Relaxed structures from a DFT study of the aqueous oxidation of the Ge-Si bond of GeH2(OH)-SiH3 (a cluster model of SiGe) by H2O2; 3 further explicit waters, multistep oxidation

They can include metastable forms and fragments. Learned potentials proposed many of the starting structures.

The reactants' complex (1 Ge, 14 H, 6 O and 1 Si atoms, singlet), relaxed in B3LYP-D4 in a continuum of water:
22
pbc="F F F"
O -0.262 0.19 0.737
Ge -1.312 -0.726 1.942
Si -2.559 -2.349 0.697
O 1.067 -0.26 -2.171
O 1.133 -1.233 -1.107
O -1.315 1.083 -1.612
O 1.983 1.628 1.199
O 2.918 1.467 -1.353
H -0.784 0.628 0.019
H -0.268 -1.316 2.904
H -2.182 0.325 2.66
H -3.44 -3.12 1.611
H -1.622 -3.277 0.016
H -3.39 -1.656 -0.319
H 1.126 1.14 1.1
H 3.811 1.09 -1.324
H -1.229 2.028 -1.807
H 2.647 1.572 -0.404
H 0.63 -0.787 -0.371
H 1.736 2.523 1.478
H -0.492 0.673 -1.967
H 1.803 0.379 -1.929

The products' complex (1 Ge, 14 H, 6 O and 1 Si atoms, singlet), relaxed in B3LYP-D4 in a continuum of water:
22
pbc="F F F"
O 1.016 -1.689 -0.662
Ge -0.711 -2.099 -0.369
Si -2.375 0.595 -0.756
O 2.167 -1.149 1.742
O -1.51 -0.531 0.087
O 0.156 0.665 2.074
O 1.388 0.789 -1.802
O 1.177 2.524 0.31
H 1.501 -1.565 0.197
H -0.846 -2.998 0.858
H -1.283 -2.555 -1.71
H -2 0.571 -2.193
H -2.075 1.928 -0.183
H -3.83 0.324 -0.632
H 1.456 -0.497 1.978
H 2.078 -1.868 2.386
H -0.505 0.233 1.494
H 0.516 1.391 1.507
H 1.228 -0.117 -1.439
H 0.711 0.91 -2.485
H 1.226 1.942 -0.491
H 0.517 3.198 0.09

An intermediate (1 Ge, 14 H, 6 O and 1 Si atoms, singlet), relaxed in B3LYP-D4 in a continuum of water:
22
pbc="F F F"
O -1.928 -0.47 1.109
Ge -0.972 0.885 2.315
Si 1.308 1.274 0.718
O 2.727 1.506 -0.319
O 2.623 0.622 -1.473
O 0.261 -0.931 -1.972
O -0.344 -2.426 0.287
O -2.135 0.359 -1.401
H -0.042 -1.969 -0.535
H -2.28 1.769 2.442
H -1.197 -0.018 3.597
H 1.772 2.287 1.69
H 0.245 1.633 -0.243
H 1.469 -0.164 1.027
H -1.331 -1.255 0.909
H -1.278 -0.027 -1.701
H 0.366 -1.381 -2.824
H -2.094 -0.079 0.197
H 3.332 -0.026 -1.303
H 0.454 -2.517 0.83
H 1.073 -0.39 -1.856
H -2.026 1.318 -1.494
